Relaxed structures from a DFT study of Mn on Mo's site at the 1/2⟨111⟩ 71° mixed dislocation in Mo (Im-3m)

They can include metastable forms and reference structures, such as a clean host or a free molecule. Learned potentials proposed many of the starting structures, and made any amorphous part.

The defect in the dipole's cell (MnMo608, net moment 2.6 μB), relaxed in PBEsol with the first 420 atoms held:
609
Lattice="37.2058 0 -0.4518 1.2365 31.0146 0.4354 0 0 8.1315" pbc="T T T"
Mo 36.503 13.11 -0.17
Mo 28.993 4.07 -0.117
Mo 36.82 4.25 -0.085
Mo 21.181 4.267 -0.144
Mo 25.13 6.333 -0.12
Mo 32.86 6.316 -0.112
Mo 17.371 6.608 -0.111
Mo 28.992 8.49 -0.117
Mo 36.648 8.634 -0.127
Mo 21.357 8.67 -0.1
Mo 32.789 10.741 -0.128
Mo 25.204 10.775 -0.101
Mo 28.992 12.929 -0.115
Mo 21.506 13.174 -0.055
Mo 13.905 9.036 0.001
Mo 17.725 11.089 -0.047
Mo 14.124 13.567 0.037
Mo 17.855 15.637 0.018
Mo 10.41 11.468 0.111
Mo 10.399 15.875 0.106
Mo 6.924 9.01 0.228
Mo 6.688 13.537 0.182
Mo 2.95 15.581 0.2
Mo 3.434 6.584 0.337
Mo 3.089 11.046 0.273
Mo 3.693 2.279 0.429
Mo 7.634 4.643 0.438
Mo 38.205 30.953 0.424
Mo 7.77 0.3 0.521
Mo 15.705 0.194 0.643
Mo 11.747 2.535 0.604
Mo 19.779 2.158 0.719
Mo 15.888 4.507 0.737
Mo 11.963 6.821 0.708
Mo 35.222 15.301 0.719
Mo 35.569 2.031 0.842
Mo 31.592 4.093 0.797
Mo 23.794 4.17 0.767
Mo 27.705 6.286 0.785
Mo 35.445 6.386 0.794
Mo 19.969 6.503 0.786
Mo 31.546 8.502 0.784
Mo 23.896 8.584 0.795
Mo 16.336 8.886 0.841
Mo 27.727 10.72 0.792
Mo 35.31 10.815 0.764
Mo 20.198 10.967 0.831
Mo 31.505 12.939 0.774
Mo 23.987 13.062 0.827
Mo 16.582 13.432 0.902
Mo 20.321 15.509 0.894
Mo 5.072 28.987 0.946
Mo 9.275 9.206 1.041
Mo 12.848 11.391 0.952
Mo 9.16 13.642 1.036
Mo 12.898 15.846 0.98
Mo 16.654 17.957 0.961
Mo 9.136 18.08 1.014
Mo 5.331 20.204 1.024
Mo 12.914 20.298 0.997
Mo 16.745 22.435 0.993
Mo 9.094 22.517 1.004
Mo 5.196 24.632 0.994
Mo 12.935 24.733 1.003
Mo 16.847 26.849 1.021
Mo 9.049 26.926 0.991
Mo 12.955 29.146 1.013
Mo 5.542 11.198 1.137
Mo 5.418 15.718 1.07
Mo 1.664 17.777 1.082
Mo 6.079 6.699 1.244
Mo 1.978 8.735 1.219
Mo 1.771 13.242 1.159
Mo 2.253 4.361 1.279
Mo 2.436 0.066 1.365
Mo 6.379 2.417 1.367
Mo 10.411 0.344 1.469
Mo 10.405 4.759 1.465
Mo 18.37 0.067 1.57
Mo 14.434 2.425 1.569
Mo 37.691 15.438 1.589
Mo 26.396 4.1 1.68
Mo 34.199 4.157 1.712
Mo 18.549 4.379 1.656
Mo 30.28 6.28 1.691
Mo 22.553 6.41 1.687
Mo 14.726 6.717 1.691
Mo 26.442 8.519 1.693
Mo 34.1 8.553 1.686
Mo 18.83 8.77 1.719
Mo 30.258 10.707 1.687
Mo 22.694 10.862 1.719
Mo 26.483 12.975 1.71
Mo 34.012 13.005 1.66
Mo 15.277 11.234 1.798
Mo 19.039 13.299 1.776
Mo 19.135 17.845 1.843
Mo 11.562 9.219 1.891
Mo 11.65 13.653 1.893
Mo 7.902 15.827 1.942
Mo 15.384 15.757 1.855
Mo 11.649 18.09 1.903
Mo 15.437 20.244 1.889
Mo 7.852 20.278 1.916
Mo 3.993 22.384 1.915
Mo 11.648 22.529 1.905
Mo 7.78 24.703 1.9
Mo 15.511 24.686 1.909
Mo 3.821 26.769 1.873
Mo 11.648 26.949 1.905
Mo 7.714 29.086 1.871
Mo 15.577 29.082 1.937
Mo 7.973 11.368 1.982
Mo 4.231 13.387 2.03
Mo 4.138 17.908 1.959
Mo 0.83 6.478 2.149
Mo 4.482 8.855 2.097
Mo 0.609 10.919 2.105
Mo 1.02 2.149 2.216
Mo 4.919 4.491 2.198
Mo 8.834 6.815 2.218
Mo 5.109 0.192 2.293
Mo 9.07 2.532 2.331
Mo 13.05 0.301 2.416
Mo 17.114 2.289 2.507
Mo 13.177 4.653 2.495
Mo 36.503 13.11 2.54
Mo 28.993 4.07 2.593
Mo 36.82 4.25 2.625
Mo 21.181 4.267 2.567
Mo 25.13 6.333 2.59
Mo 32.86 6.316 2.599
Mo 17.371 6.608 2.6
Mo 28.992 8.49 2.594
Mo 36.648 8.634 2.584
Mo 21.357 8.67 2.61
Mo 32.789 10.741 2.583
Mo 25.204 10.775 2.61
Mo 28.992 12.929 2.596
Mo 13.905 9.036 2.712
Mo 17.725 11.089 2.663
Mo 21.506 13.174 2.656
Mo 14.124 13.567 2.748
Mo 17.855 15.637 2.729
Mo 2.414 28.87 2.735
Mo 10.41 11.467 2.822
Mo 10.399 15.875 2.816
Mo 6.629 18.014 2.839
Mo 14.158 18.044 2.789
Mo 2.826 20.1 2.846
Mo 17.947 20.157 2.78
Mo 10.383 20.311 2.812
Mo 6.541 22.465 2.813
Mo 14.199 22.5 2.805
Mo 2.604 24.541 2.802
Mo 10.36 24.739 2.807
Mo 6.441 26.862 2.786
Mo 14.244 26.919 2.819
Mo 10.339 29.147 2.796
Mo 6.924 9.01 2.939
Mo 6.688 13.537 2.893
Mo 2.95 15.581 2.911
Mo 18.212 28.98 2.86
Mo 3.434 6.584 3.047
Mo 3.089 11.046 2.983
Mo 3.693 2.279 3.139
Mo 7.634 4.643 3.148
Mo 38.205 30.953 3.135
Mo 7.77 0.3 3.232
Mo 11.747 2.535 3.315
Mo 15.705 0.194 3.353
Mo 19.779 2.158 3.43
Mo 15.888 4.507 3.448
Mo 11.963 6.821 3.419
Mo 35.222 15.301 3.429
Mo 31.592 4.093 3.508
Mo 23.794 4.17 3.477
Mo 27.705 6.286 3.495
Mo 35.445 6.386 3.505
Mo 19.969 6.503 3.497
Mo 31.546 8.502 3.495
Mo 23.896 8.584 3.505
Mo 27.727 10.72 3.502
Mo 35.31 10.815 3.475
Mo 20.198 10.967 3.542
Mo 31.505 12.939 3.485
Mo 23.987 13.062 3.537
Mo 35.569 2.031 3.553
Mo 16.336 8.886 3.552
Mo 16.582 13.432 3.612
Mo 20.321 15.509 3.605
Mo 12.848 11.391 3.662
Mo 9.16 13.642 3.746
Mo 12.898 15.846 3.691
Mo 16.654 17.957 3.672
Mo 9.136 18.08 3.725
Mo 5.331 20.204 3.735
Mo 12.914 20.298 3.707
Mo 16.745 22.435 3.704
Mo 9.094 22.517 3.714
Mo 5.196 24.632 3.704
Mo 12.935 24.733 3.714
Mo 16.847 26.849 3.732
Mo 9.049 26.926 3.701
Mo 5.072 28.987 3.657
Mo 12.955 29.146 3.724
Mo 9.274 9.205 3.752
Mo 5.542 11.198 3.848
Mo 5.418 15.718 3.78
Mo 1.664 17.777 3.792
Mo 1.978 8.735 3.929
Mo 1.771 13.242 3.869
Mo 2.253 4.361 3.99
Mo 6.079 6.699 3.954
Mo 2.436 0.066 4.075
Mo 6.379 2.417 4.078
Mo 10.411 0.344 4.179
Mo 10.405 4.759 4.176
Mo 18.37 0.067 4.28
Mo 14.434 2.425 4.279
Mo 37.691 15.438 4.299
Mo 26.396 4.1 4.39
Mo 34.199 4.157 4.423
Mo 18.549 4.379 4.367
Mo 30.28 6.28 4.402
Mo 22.553 6.41 4.398
Mo 14.726 6.717 4.402
Mo 26.442 8.519 4.404
Mo 34.1 8.553 4.396
Mo 18.83 8.77 4.429
Mo 30.258 10.707 4.397
Mo 22.694 10.862 4.429
Mo 26.483 12.975 4.42
Mo 34.012 13.005 4.37
Mo 15.277 11.234 4.509
Mo 19.039 13.299 4.487
Mo 11.562 9.219 4.602
Mo 11.65 13.653 4.603
Mo 15.384 15.757 4.565
Mo 19.135 17.845 4.553
Mo 11.649 18.09 4.613
Mo 15.437 20.244 4.6
Mo 7.852 20.278 4.627
Mo 3.993 22.384 4.626
Mo 11.648 22.529 4.616
Mo 7.78 24.703 4.61
Mo 15.511 24.686 4.619
Mo 3.821 26.769 4.584
Mo 11.648 26.949 4.616
Mo 7.714 29.086 4.581
Mo 15.577 29.082 4.647
Mo 7.973 11.368 4.693
Mo 4.231 13.387 4.741
Mo 7.902 15.827 4.653
Mo 4.138 17.908 4.669
Mo 4.482 8.855 4.808
Mo 0.609 10.919 4.816
Mo 1.02 2.149 4.926
Mo 4.919 4.491 4.909
Mo 0.83 6.478 4.86
Mo 8.834 6.815 4.928
Mo 5.109 0.192 5.004
Mo 9.07 2.532 5.041
Mo 13.05 0.301 5.126
Mo 17.114 2.289 5.218
Mo 13.177 4.653 5.205
Mo 28.993 4.07 5.304
Mo 36.82 4.25 5.336
Mo 21.181 4.267 5.277
Mo 25.13 6.333 5.301
Mo 32.86 6.316 5.309
Mo 17.371 6.608 5.31
Mo 28.992 8.49 5.304
Mo 36.648 8.634 5.294
Mo 21.357 8.67 5.321
Mo 32.788 10.741 5.293
Mo 25.204 10.775 5.32
Mo 28.992 12.929 5.307
Mo 36.503 13.11 5.251
Mo 13.905 9.036 5.422
Mo 17.725 11.089 5.374
Mo 21.506 13.174 5.366
Mo 17.855 15.637 5.439
Mo 2.414 28.87 5.445
Mo 10.41 11.467 5.532
Mo 14.124 13.567 5.459
Mo 10.399 15.875 5.527
Mo 14.158 18.044 5.5
Mo 17.947 20.157 5.49
Mo 10.383 20.311 5.522
Mo 6.541 22.465 5.524
Mo 14.199 22.5 5.516
Mo 2.604 24.541 5.512
Mo 10.36 24.739 5.518
Mo 6.441 26.862 5.497
Mo 14.244 26.919 5.529
Mo 10.339 29.147 5.507
Mo 6.924 9.01 5.649
Mo 6.688 13.537 5.603
Mo 2.95 15.581 5.621
Mo 6.629 18.014 5.55
Mo 2.826 20.1 5.556
Mo 18.212 28.98 5.57
Mo 3.089 11.046 5.694
Mo 3.693 2.279 5.85
Mo 3.434 6.584 5.758
Mo 38.205 30.953 5.845
Mo 7.77 0.3 5.942
Mo 7.634 4.642 5.859
Mo 11.747 2.535 6.025
Mo 15.705 0.194 6.064
Mo 19.779 2.158 6.14
Mo 11.963 6.821 6.129
Mo 35.222 15.301 6.14
Mo 31.592 4.093 6.218
Mo 23.794 4.17 6.188
Mo 15.888 4.507 6.158
Mo 27.705 6.286 6.206
Mo 35.445 6.386 6.215
Mo 19.969 6.503 6.207
Mo 31.546 8.502 6.205
Mo 23.896 8.584 6.216
Mo 27.727 10.72 6.213
Mo 35.31 10.815 6.185
Mo 31.505 12.939 6.195
Mo 23.987 13.062 6.248
Mo 35.569 2.031 6.263
Mo 16.336 8.886 6.262
Mo 20.198 10.967 6.252
Mo 16.582 13.432 6.323
Mo 20.321 15.509 6.315
Mo 12.848 11.39 6.373
Mo 12.898 15.846 6.401
Mo 16.654 17.957 6.382
Mo 9.136 18.08 6.435
Mo 5.331 20.204 6.445
Mo 12.914 20.298 6.418
Mo 16.745 22.435 6.415
Mo 9.094 22.517 6.425
Mo 5.196 24.632 6.415
Mo 12.935 24.733 6.424
Mo 16.847 26.849 6.442
Mo 9.049 26.926 6.412
Mo 5.072 28.987 6.367
Mo 12.955 29.146 6.434
Mo 9.274 9.206 6.463
Mo 9.16 13.642 6.457
Mo 5.418 15.718 6.491
Mo 1.664 17.777 6.503
Mo 1.978 8.735 6.64
Mo 5.542 11.198 6.558
Mo 1.771 13.242 6.58
Mo 2.253 4.361 6.7
Mo 6.079 6.699 6.665
Mo 2.436 0.066 6.786
Mo 6.379 2.417 6.789
Mo 10.411 0.344 6.89
Mo 10.405 4.758 6.887
Mo 18.37 0.067 6.991
Mo 14.434 2.425 6.99
Mo 37.691 15.438 7.009
Mo 26.396 4.1 7.101
Mo 34.199 4.157 7.134
Mo 18.549 4.379 7.078
Mo 30.28 6.28 7.113
Mo 22.553 6.41 7.109
Mo 14.726 6.717 7.113
Mo 26.442 8.519 7.115
Mo 34.1 8.553 7.107
Mo 18.83 8.77 7.14
Mo 30.258 10.707 7.108
Mo 22.694 10.862 7.14
Mo 26.483 12.975 7.131
Mo 34.012 13.005 7.081
Mo 15.277 11.234 7.22
Mo 19.039 13.299 7.198
Mo 11.562 9.219 7.313
Mo 11.65 13.653 7.314
Mo 15.384 15.757 7.276
Mo 19.135 17.845 7.264
Mo 11.649 18.09 7.324
Mo 15.437 20.244 7.311
Mo 7.852 20.278 7.338
Mo 3.993 22.384 7.337
Mo 11.648 22.529 7.327
Mo 7.78 24.703 7.321
Mo 15.511 24.686 7.33
Mo 3.821 26.769 7.295
Mo 11.648 26.949 7.327
Mo 7.714 29.086 7.292
Mo 7.973 11.368 7.404
Mo 7.902 15.827 7.364
Mo 4.138 17.908 7.38
Mo 15.577 29.082 7.358
Mo 4.482 8.855 7.519
Mo 0.609 10.919 7.527
Mo 4.231 13.387 7.452
Mo 1.02 2.149 7.637
Mo 4.919 4.491 7.62
Mo 0.83 6.478 7.571
Mo 8.834 6.815 7.639
Mo 5.109 0.192 7.715
Mo 13.05 0.301 7.837
Mo 9.07 2.532 7.752
Mo 17.114 2.289 7.929
Mo 13.177 4.653 7.916
Mo 14.158 18.044 8.211
Mo 17.947 20.157 8.201
Mo 10.383 20.311 8.233
Mo 6.541 22.465 8.235
Mo 14.199 22.5 8.227
Mo 2.604 24.541 8.223
Mo 10.36 24.739 8.229
Mo 6.441 26.862 8.208
Mo 14.244 26.919 8.24
Mo 2.414 28.87 8.156
Mo 10.339 29.147 8.218
Mo 6.629 18.014 8.261
Mo 2.826 20.1 8.267
Mo 18.212 28.98 8.281
Mo 32.737 15.196 -0.156
Mo 25.065 1.934 -0.146
Mo 32.926 1.933 -0.081
Mo 25.258 15.263 -0.068
Mo 21.602 17.718 0.011
Mo 25.36 19.776 -0.016
Mo 21.809 22.248 0.068
Mo 25.93 24.287 0.102
Mo 22.098 26.637 0.135
Mo 26.215 28.581 0.229
Mo 22.274 30.949 0.221
Mo 30.251 26.267 0.331
Mo 30.23 30.67 0.326
Mo 34.262 28.602 0.425
Mo 34.564 24.32 0.546
Mo 35.095 19.823 0.65
Mo 31.477 17.385 0.749
Mo 31.359 21.81 0.732
Mo 27.685 1.871 0.778
Mo 27.744 15.175 0.806
Mo 27.794 19.648 0.828
Mo 24.06 17.584 0.885
Mo 24.3 22.125 0.94
Mo 20.442 20.051 0.956
Mo 1.456 22.283 1.022
Mo 20.674 24.516 1.001
Mo 1.183 26.657 0.962
Mn 28.761 24.235 1.136
Mo 24.763 26.501 1.055
Mo 20.865 28.859 1.071
Mo 28.897 28.472 1.196
Mo 24.939 30.819 1.151
Mo 32.871 30.719 1.271
Mo 33.01 26.378 1.357
Mo 36.948 28.74 1.361
Mo 37.55 19.973 1.515
Mo 37.207 24.435 1.453
Mo 22.429 2.037 1.641
Mo 33.95 17.485 1.604
Mo 33.71 22.012 1.556
Mo 30.301 1.871 1.704
Mo 30.241 15.148 1.68
Mo 26.519 17.456 1.747
Mo 30.22 19.576 1.67
Mo 22.786 15.381 1.769
Mo 22.914 19.927 1.833
Mo 26.728 21.986 1.77
Mo 19.284 22.349 1.888
Mo 23.273 24.407 1.901
Mo 19.462 26.752 1.932
Mo 27.472 26.357 2.03
Mo 23.534 28.724 1.996
Mo 27.593 30.71 2.089
Mo 31.575 28.487 2.176
Mo 35.532 30.827 2.207
Mo 31.809 24.201 2.292
Mo 35.724 26.529 2.303
Mo 36.156 22.164 2.401
Mo 36.409 17.633 2.468
Mo 32.664 19.654 2.513
Mo 25.064 1.935 2.564
Mo 32.926 1.933 2.629
Mo 32.737 15.196 2.555
Mo 25.259 15.263 2.643
Mo 28.991 17.374 2.6
Mo 29.076 21.876 2.577
Mo 21.602 17.719 2.721
Mo 25.363 19.785 2.694
Mo 21.809 22.248 2.778
Mo 25.93 24.296 2.807
Mo 18.09 24.609 2.811
Mo 22.097 26.637 2.845
Mo 26.211 28.586 2.939
Mo 22.274 30.95 2.931
Mo 30.237 26.257 3.038
Mo 30.231 30.672 3.036
Mo 34.262 28.603 3.136
Mo 34.563 24.321 3.256
Mo 35.095 19.822 3.36
Mo 31.359 21.818 3.449
Mo 27.685 1.871 3.489
Mo 27.744 15.176 3.516
Mo 31.478 17.384 3.458
Mo 27.793 19.64 3.535
Mo 24.06 17.584 3.593
Mo 20.442 20.051 3.666
Mo 24.301 22.127 3.653
Mo 1.456 22.283 3.732
Mo 20.673 24.516 3.713
Mo 1.183 26.657 3.672
Mo 28.674 24.213 3.821
Mo 24.761 26.501 3.769
Mo 20.866 28.859 3.782
Mo 28.899 28.478 3.907
Mo 24.94 30.819 3.862
Mo 32.872 30.72 3.981
Mo 33.013 26.377 4.067
Mo 36.949 28.74 4.072
Mo 37.55 19.973 4.226
Mo 37.207 24.434 4.164
Mo 33.95 17.485 4.315
Mo 33.712 22.011 4.266
Mo 30.301 1.872 4.415
Mo 22.43 2.035 4.351
Mo 30.241 15.149 4.391
Mo 30.225 19.567 4.376
Mo 22.786 15.381 4.479
Mo 26.519 17.455 4.456
Mo 22.915 19.927 4.542
Mo 26.729 21.979 4.48
Mo 19.284 22.349 4.598
Mo 23.275 24.408 4.608
Mo 19.462 26.752 4.643
Mo 27.47 26.356 4.738
Mo 23.533 28.725 4.707
Mo 27.592 30.712 4.8
Mo 31.571 28.482 4.886
Mo 35.533 30.827 4.918
Mo 31.819 24.205 4.997
Mo 35.722 26.528 5.013
Mo 36.156 22.164 5.112
Mo 36.409 17.632 5.179
Mo 32.663 19.655 5.224
Mo 25.065 1.934 5.275
Mo 32.926 1.933 5.341
Mo 32.737 15.195 5.265
Mo 28.992 17.372 5.312
Mo 29.068 21.795 5.3
Mo 25.258 15.262 5.353
Mo 21.602 17.719 5.432
Mo 25.362 19.778 5.402
Mo 21.807 22.249 5.489
Mo 25.919 24.294 5.53
Mo 18.089 24.609 5.522
Mo 22.097 26.636 5.556
Mo 22.274 30.949 5.642
Mo 26.219 28.576 5.655
Mo 30.231 30.671 5.748
Mo 30.242 26.256 5.757
Mo 34.262 28.604 5.847
Mo 34.561 24.32 5.97
Mo 35.095 19.822 6.07
Mo 27.685 1.871 6.199
Mo 27.743 15.176 6.226
Mo 31.477 17.384 6.169
Mo 31.356 21.827 6.163
Mo 24.06 17.583 6.304
Mo 27.793 19.634 6.252
Mo 20.442 20.051 6.377
Mo 24.297 22.125 6.36
Mo 1.456 22.283 6.443
Mo 20.672 24.515 6.423
Mo 1.183 26.657 6.383
Mo 28.711 24.186 6.519
Mo 24.762 26.501 6.481
Mo 20.864 28.859 6.492
Mo 28.895 28.479 6.616
Mo 24.94 30.819 6.572
Mo 32.872 30.72 6.691
Mo 33.012 26.376 6.778
Mo 36.948 28.74 6.782
Mo 37.55 19.973 6.936
Mo 37.207 24.435 6.873
Mo 33.95 17.485 7.026
Mo 33.713 22.011 6.975
Mo 30.301 1.872 7.126
Mo 22.43 2.036 7.062
Mo 30.241 15.149 7.102
Mo 30.223 19.567 7.093
Mo 22.786 15.38 7.19
Mo 26.519 17.454 7.168
Mo 26.717 21.962 7.182
Mo 22.914 19.925 7.253
Mo 19.284 22.349 7.309
Mo 23.275 24.408 7.323
Mo 19.462 26.752 7.354
Mo 23.533 28.724 7.417
Mo 27.498 26.324 7.466
Mo 27.593 30.711 7.511
Mo 31.573 28.485 7.598
Mo 35.533 30.828 7.628
Mo 31.803 24.204 7.717
Mo 35.724 26.529 7.724
Mo 36.157 22.163 7.822
Mo 36.409 17.632 7.889
Mo 32.662 19.656 7.932
Mo 28.991 17.374 8.024
Mo 29.049 21.868 8.023
Mo 18.089 24.61 8.233
